Relaxed crystal structures

YMn2Co4Ge6 (Cmmm), relaxed in r2SCAN:
{"group": "Cmmm", "cell": {"a": 5.225, "b": 8.834, "c": 7.963}, "sites": [["Y", "2a", 0, 0, 0], ["Mn", "4l", 0, 0.5, 0.2548], ["Co", "8m", 0.25, 0.25, 0.2504], ["Ge", "4i", 0, 0.3306, 0], ["Ge", "4j", 0, 0.321, 0.5], ["Ge", "4k", 0, 0, 0.3461]]}

Co2MnGe (Pmn21), relaxed in r2SCAN:
{"group": "Pmn2_1", "cell": {"a": 4.191, "b": 4.559, "c": 5.163}, "sites": [["Co", "2a", 0, 0.1614, 0], ["Co", "2a", 0, 0.678, 0.2561], ["Mn", "2a", 0, 0.646, 0.7479], ["Ge", "2a", 0, 0.1636, 0.4962]]}
